Relaxed structures: Pbca HfO2(010) on R-3m Sb2Te3(0001)

3 cells of HfO2(010) on 5 of Sb2Te3(0001), with [10-1] along [10-10]; the film is strained by +3.0% and −2.2% in the plane and −0.1% along its normal. The learned potential PET-MAD placed the film on the substrate, for up to three pairs of terminations. DFT then relaxed up to 6 Å on each side of the interface, with the rest of the substrate held and the rest of the film rigid, and the same atoms of each slab alone.

The strained slab of Pbca HfO2(010) alone (48 Hf and 96 O atoms), relaxed in r2SCAN+rVV10:
144
Lattice="0 7.4168 0 -10.7052 -3.7084 0 0 0 33.6" pbc="T T F"
O -7.877 -2.47 7.183
O -9.002 0.026 7.237
O -1.866 0.026 7.237
O -4.308 1.238 7.183
O -5.434 3.735 7.237
O -0.74 4.947 7.183
Hf -6.235 -2.157 8.221
Hf -9.346 -1.649 8.203
Hf -9.803 1.552 8.221
Hf -2.666 1.552 8.221
Hf -5.778 2.059 8.203
Hf -2.21 5.767 8.203
O -6.118 -0.094 9.034
O -7.761 1.9 9.024
O -0.624 1.9 9.024
O -9.686 3.614 9.034
O -2.55 3.614 9.034
O -4.193 5.608 9.024
O -7.868 -1.817 9.642
O -9.68 0.024 9.64
O -2.543 0.024 9.64
O -4.3 1.891 9.642
O -6.112 3.732 9.64
O -0.731 5.6 9.642
Hf -4.457 -0.158 10.473
Hf -7.709 0.166 10.467
Hf -0.572 0.166 10.467
Hf -8.026 3.55 10.473
Hf -0.889 3.55 10.473
Hf -4.141 3.875 10.467
O -9.625 -2.799 11.431
O -6.057 0.91 11.431
O -8.719 1.854 11.414
O -1.582 1.854 11.414
O -2.489 4.618 11.431
O -5.151 5.562 11.414
O -7.851 -0.913 12.215
O -10.54 0.015 12.231
O -3.403 0.015 12.231
O -4.283 2.796 12.215
O -6.971 3.723 12.231
O -0.714 6.504 12.215
Hf -6.22 -1.968 13.162
Hf -9.539 -1.706 13.162
Hf -9.789 1.741 13.162
Hf -2.652 1.741 13.162
Hf -5.971 2.002 13.162
Hf -2.402 5.711 13.162
O -6.019 0.037 14.076
O -7.893 1.811 14.085
O -0.756 1.811 14.085
O -9.587 3.745 14.076
O -2.45 3.745 14.076
O -4.324 5.519 14.085
O -7.907 -1.891 14.546
O -9.602 0.044 14.536
O -2.465 0.044 14.536
O -4.339 1.818 14.546
O -6.034 3.752 14.536
O -0.771 5.526 14.546
Hf -4.386 -0.149 15.46
Hf -7.706 0.115 15.46
Hf -0.57 0.115 15.46
Hf -7.954 3.56 15.46
Hf -0.818 3.56 15.46
Hf -4.138 3.824 15.46
O -10.54 -1.867 16.399
O -6.079 -0.934 16.407
O -6.971 1.841 16.399
O -9.647 2.774 16.407
O -2.51 2.774 16.407
O -3.403 5.55 16.399
O -8.757 -0.012 17.203
O -1.62 -0.012 17.203
O -4.294 0.921 17.194
O -5.188 3.697 17.203
O -7.863 4.629 17.194
O -0.726 4.629 17.194
Hf -6.169 -2.002 18.142
Hf -9.487 -1.739 18.141
Hf -9.737 1.707 18.142
Hf -2.6 1.707 18.142
Hf -5.919 1.969 18.141
Hf -2.35 5.678 18.141
O -6.12 -0.038 19.054
O -7.815 1.895 19.065
O -0.678 1.895 19.065
O -9.688 3.671 19.054
O -2.552 3.671 19.054
O -4.247 5.603 19.065
O -7.804 -1.818 19.526
O -9.676 -0.042 19.515
O -2.539 -0.042 19.515
O -4.235 1.89 19.526
O -6.107 3.666 19.515
O -0.667 5.599 19.526
Hf -4.434 -0.117 20.439
Hf -7.754 0.149 20.439
Hf -0.617 0.149 20.439
Hf -8.003 3.592 20.439
Hf -0.866 3.592 20.439
Hf -4.185 3.857 20.439
O -9.627 -2.775 21.393
O -6.059 0.934 21.393
O -8.745 1.862 21.377
O -1.609 1.862 21.377
O -2.491 4.642 21.393
O -5.177 5.57 21.377
O -7.835 -0.95 22.174
O -10.495 -0.005 22.192
O -3.358 -0.005 22.192
O -4.266 2.759 22.174
O -6.927 3.703 22.192
O -0.698 6.467 22.174
Hf -6.241 -2.017 23.133
Hf -9.488 -1.688 23.137
Hf -9.81 1.691 23.133
Hf -2.673 1.691 23.133
Hf -5.919 2.02 23.137
Hf -2.351 5.729 23.137
O -6.083 0.033 23.968
O -7.891 1.875 23.967
O -0.754 1.875 23.967
O -9.651 3.741 23.968
O -2.514 3.741 23.968
O -4.323 5.583 23.967
O -7.899 -1.95 24.581
O -9.545 0.042 24.596
O -2.408 0.042 24.596
O -4.331 1.758 24.581
O -5.977 3.75 24.596
O -0.762 5.466 24.581
Hf -4.447 -0.31 25.382
Hf -7.559 0.199 25.399
Hf -0.422 0.199 25.399
Hf -8.015 3.398 25.382
Hf -0.879 3.398 25.382
Hf -3.991 3.908 25.399
O -6.088 -0.58 26.448
O -7.251 1.874 26.393
O -0.115 1.874 26.393
O -9.656 3.128 26.448
O -2.519 3.128 26.448
O -3.683 5.582 26.393
